Relaxed structures: Im-3m Li(100) on P63/mmc Dy(10-10)

10 cells of Li(100) on 6 of Dy(10-10), with [013] along [1-210]; the film is strained by +1.3% and −1.1% in the plane and +0.0% along its normal. The learned potential PET-MAD placed the film on the substrate, for up to three pairs of terminations. DFT then relaxed up to 6 Å on each side of the interface, with the rest of the substrate held and the rest of the film rigid, and the same atoms of each slab alone.

The interface (Dy48Li70), relaxed in r2SCAN+rVV10:
118
Lattice="10.8597 0 0 0 11.1267 0 0 0 35.84" pbc="T T F"
Dy 1.796 4.171 6.507
Dy 5.415 4.171 6.507
Dy 9.035 4.171 6.507
Dy 1.796 9.735 6.507
Dy 5.415 9.735 6.507
Dy 9.035 9.735 6.507
Dy 3.604 1.386 7.616
Dy 7.224 1.386 7.616
Dy 10.844 1.386 7.616
Dy 3.604 6.949 7.616
Dy 7.224 6.949 7.616
Dy 10.844 6.949 7.616
Dy 3.613 4.171 9.593
Dy 7.233 4.171 9.593
Dy 10.853 4.171 9.593
Dy 3.613 9.734 9.593
Dy 7.233 9.734 9.593
Dy 10.853 9.734 9.593
Dy 1.806 1.388 10.675
Dy 5.426 1.388 10.675
Dy 9.046 1.388 10.675
Dy 1.806 6.952 10.675
Dy 5.426 6.952 10.675
Dy 9.046 6.952 10.675
Dy 1.796 4.161 12.803
Dy 5.423 4.161 12.786
Dy 9.057 4.167 12.815
Dy 1.791 9.739 12.817
Dy 5.424 9.745 12.785
Dy 9.052 9.745 12.8
Dy 3.611 6.955 13.823
Dy 7.237 6.951 13.82
Dy 3.609 1.376 13.871
Dy 7.243 1.404 13.87
Dy 10.854 1.391 13.933
Dy 10.853 6.953 13.866
Dy 3.614 4.163 15.801
Dy 7.224 4.171 15.821
Dy 3.627 9.733 15.825
Dy 7.235 9.745 15.792
Dy 0.021 4.155 15.92
Dy 10.828 9.756 15.919
Dy 5.428 6.952 16.841
Dy 5.426 1.391 16.902
Dy 9.018 6.942 16.873
Dy 1.826 6.969 16.873
Dy 1.831 1.298 16.994
Dy 9.025 1.483 17.001
Li 8.443 10.048 18.643
Li 2.37 3.855 18.657
Li 5.232 3.925 18.829
Li 5.584 9.989 18.823
Li 8.113 4.409 18.938
Li 2.702 9.524 18.94
Li 0.152 5.387 19.148
Li 10.684 8.549 19.142
Li 3.734 6.418 19.433
Li 7.098 7.527 19.438
Li 0.292 0.002 19.953
Li 3.68 1.185 20.023
Li 7.163 1.617 20.023
Li 10.513 2.817 19.96
Li 9.214 6.637 20.928
Li 1.617 7.303 20.936
Li 6.029 5.431 21
Li 4.797 8.516 21.006
Li 2.867 4.224 21.15
Li 7.973 9.742 21.145
Li 8.273 3.997 22.144
Li 2.553 9.951 22.142
Li 9.286 0.956 22.24
Li 1.549 1.868 22.222
Li 5.082 2.932 22.23
Li 5.751 11.009 22.234
Li 0.416 5.079 22.331
Li 10.412 8.864 22.329
Li 3.806 6.422 22.626
Li 7.031 7.531 22.619
Li 3.788 0.854 24.13
Li 7.045 1.967 24.13
Li 10.303 3.08 24.13
Li 2.701 4.192 24.13
Li 5.959 5.305 24.13
Li 9.217 6.418 24.13
Li 1.615 7.53 24.13
Li 4.873 8.643 24.13
Li 8.131 9.756 24.13
Li 0.53 10.868 24.13
Li 9.216 0.859 25.813
Li 1.614 1.971 25.813
Li 4.872 3.084 25.813
Li 8.13 4.197 25.813
Li 0.528 5.309 25.813
Li 3.786 6.422 25.813
Li 7.044 7.535 25.813
Li 10.302 8.647 25.813
Li 2.7 9.76 25.813
Li 5.958 10.873 25.813
Li 3.786 0.865 27.487
Li 7.044 1.978 27.487
Li 10.302 3.09 27.487
Li 2.7 4.203 27.487
Li 5.958 5.316 27.487
Li 9.216 6.428 27.487
Li 1.614 7.541 27.487
Li 4.872 8.654 27.487
Li 8.13 9.767 27.487
Li 0.528 10.879 27.487
Li 9.213 0.867 29.334
Li 1.611 1.98 29.334
Li 4.869 3.093 29.334
Li 8.127 4.205 29.334
Li 0.525 5.318 29.334
Li 3.783 6.431 29.334
Li 7.041 7.543 29.334
Li 10.299 8.656 29.334
Li 2.697 9.769 29.334
Li 5.955 10.881 29.334

The strained slab of Im-3m Li(100) alone (Li70), relaxed in r2SCAN+rVV10:
70
Lattice="10.8597 0 0 0 11.1267 0 0 0 24" pbc="T T F"
Li 9.194 0.862 6.819
Li 1.609 1.983 6.797
Li 4.885 3.079 6.81
Li 8.138 4.208 6.812
Li 0.531 5.33 6.817
Li 3.79 6.417 6.81
Li 7.052 7.549 6.816
Li 10.318 8.658 6.819
Li 2.719 9.763 6.825
Li 5.952 10.874 6.859
Li 2.706 4.193 8.65
Li 3.778 0.882 8.664
Li 7.049 1.992 8.668
Li 10.307 3.09 8.651
Li 5.965 5.312 8.653
Li 9.225 6.428 8.654
Li 1.625 7.539 8.661
Li 4.874 8.625 8.665
Li 8.148 9.759 8.661
Li 0.537 10.885 8.652
Li 9.222 0.856 10.327
Li 1.615 1.975 10.335
Li 4.873 3.088 10.333
Li 8.141 4.201 10.334
Li 0.537 5.304 10.329
Li 3.79 6.409 10.333
Li 7.051 7.53 10.329
Li 10.316 8.646 10.329
Li 2.707 9.763 10.323
Li 5.954 10.864 10.316
Li 3.792 0.852 11.998
Li 7.05 1.964 11.998
Li 10.308 3.077 11.998
Li 2.706 4.189 11.998
Li 5.964 5.302 11.998
Li 9.222 6.415 11.998
Li 1.62 7.527 11.998
Li 4.878 8.64 11.998
Li 8.136 9.753 11.998
Li 0.534 10.866 11.998
Li 9.22 0.856 13.682
Li 1.619 1.968 13.682
Li 4.876 3.081 13.682
Li 8.134 4.194 13.682
Li 0.533 5.306 13.682
Li 3.791 6.419 13.682
Li 7.048 7.532 13.682
Li 10.306 8.644 13.682
Li 2.704 9.757 13.682
Li 5.962 10.87 13.682
Li 3.79 0.862 15.356
Li 7.048 1.975 15.356
Li 10.306 3.088 15.356
Li 2.704 4.2 15.356
Li 5.962 5.313 15.356
Li 9.22 6.426 15.356
Li 1.619 7.538 15.356
Li 4.876 8.651 15.356
Li 8.134 9.764 15.356
Li 0.532 10.876 15.356
Li 9.218 0.865 17.203
Li 1.616 1.977 17.203
Li 4.874 3.09 17.203
Li 8.132 4.203 17.203
Li 0.53 5.315 17.203
Li 3.788 6.428 17.203
Li 7.046 7.541 17.203
Li 10.303 8.653 17.203
Li 2.702 9.766 17.203
Li 5.96 10.879 17.203
